Relaxed structures from a DFT study of the reaction N2* → 2 N* on Ir(111) precovered with 7.8 NH per nm²

They can include metastable forms and reference structures, such as a clean host or a free molecule. Learned potentials proposed many of the starting structures, and made any amorphous part.

A slab (H8Ir96N8), relaxed in rev-vdW-DF2 with the first 64 atoms held:
112
Lattice="10.9144 0 0 -5.4572 9.4522 0 0 0 27.5" pbc="T T F"
Ir 1.364 0.788 6
Ir 4.093 0.788 6
Ir 6.822 0.788 6
Ir 9.55 0.788 6
Ir 0 3.151 6
Ir 2.729 3.151 6
Ir 5.457 3.151 6
Ir 8.186 3.151 6
Ir -1.364 5.514 6
Ir 1.364 5.514 6
Ir 4.093 5.514 6
Ir 6.822 5.514 6
Ir -2.729 7.877 6
Ir 0 7.877 6
Ir 2.729 7.877 6
Ir 5.457 7.877 6
Ir 0 0 8.228
Ir 2.729 0 8.228
Ir 5.457 0 8.228
Ir 8.186 0 8.228
Ir -1.364 2.363 8.228
Ir 1.364 2.363 8.228
Ir 4.093 2.363 8.228
Ir 6.822 2.363 8.228
Ir -2.729 4.726 8.228
Ir 0 4.726 8.228
Ir 2.729 4.726 8.228
Ir 5.457 4.726 8.228
Ir -4.093 7.089 8.228
Ir -1.364 7.089 8.228
Ir 1.364 7.089 8.228
Ir 4.093 7.089 8.228
Ir 0 1.575 10.456
Ir 2.729 1.575 10.456
Ir 5.457 1.575 10.456
Ir 8.186 1.575 10.456
Ir -1.364 3.938 10.456
Ir 1.364 3.938 10.456
Ir 4.093 3.938 10.456
Ir 6.822 3.938 10.456
Ir -2.729 6.301 10.456
Ir 0 6.301 10.456
Ir 2.729 6.301 10.456
Ir 5.457 6.301 10.456
Ir -4.093 8.665 10.456
Ir -1.364 8.665 10.456
Ir 1.364 8.665 10.456
Ir 4.093 8.665 10.456
Ir 1.364 0.788 12.684
Ir 4.093 0.788 12.684
Ir 6.822 0.788 12.684
Ir 9.55 0.788 12.684
Ir 0 3.151 12.684
Ir 2.729 3.151 12.684
Ir 5.457 3.151 12.684
Ir 8.186 3.151 12.684
Ir -1.364 5.514 12.684
Ir 1.364 5.514 12.684
Ir 4.093 5.514 12.684
Ir 6.822 5.514 12.684
Ir -2.729 7.877 12.684
Ir 0 7.877 12.684
Ir 2.729 7.877 12.684
Ir 5.457 7.877 12.684
Ir 0.01 0.015 14.899
Ir 2.728 0.009 14.883
Ir 8.18 0.011 14.897
Ir -1.362 2.382 14.91
Ir 1.352 2.357 14.894
Ir 4.093 2.383 14.904
Ir 6.833 2.362 14.883
Ir -2.717 4.739 14.921
Ir 2.715 4.733 14.923
Ir 5.453 4.728 14.929
Ir -1.36 7.069 14.9
Ir 1.363 7.073 14.889
Ir 4.095 7.082 14.92
Ir 6.823 7.079 14.884
Ir 0.011 9.449 14.873
Ir 0.004 4.722 14.958
Ir -1.352 8.743 17.039
Ir 4.089 8.677 17.048
Ir 2.754 1.497 17.139
Ir 5.462 1.528 17.079
Ir 6.795 3.883 17.086
Ir -4.048 8.693 17.092
Ir 1.332 8.684 17.104
Ir 1.413 3.918 17.228
Ir 4.18 3.878 17.235
Ir 2.712 6.33 17.21
Ir 5.513 6.329 17.182
Ir -2.747 6.368 17.207
Ir 0.05 6.365 17.212
Ir 0.026 1.492 17.269
Ir 8.112 1.504 17.282
Ir -1.397 3.956 17.377
N 2.814 3.025 18.421
N 4.14 5.53 18.411
N 9.531 0.632 18.462
N 0.068 3.104 18.461
N 8.014 3.125 18.476
N -1.357 5.665 18.461
N -4.096 7.213 18.46
N 1.388 7.212 18.478
H 2.81 3.024 19.446
H 4.157 5.551 19.437
H 9.534 0.617 19.487
H 0.105 3.084 19.488
H 7.978 3.118 19.502
H -1.364 5.724 19.487
H -4.096 7.207 19.486
H 1.374 7.213 19.504
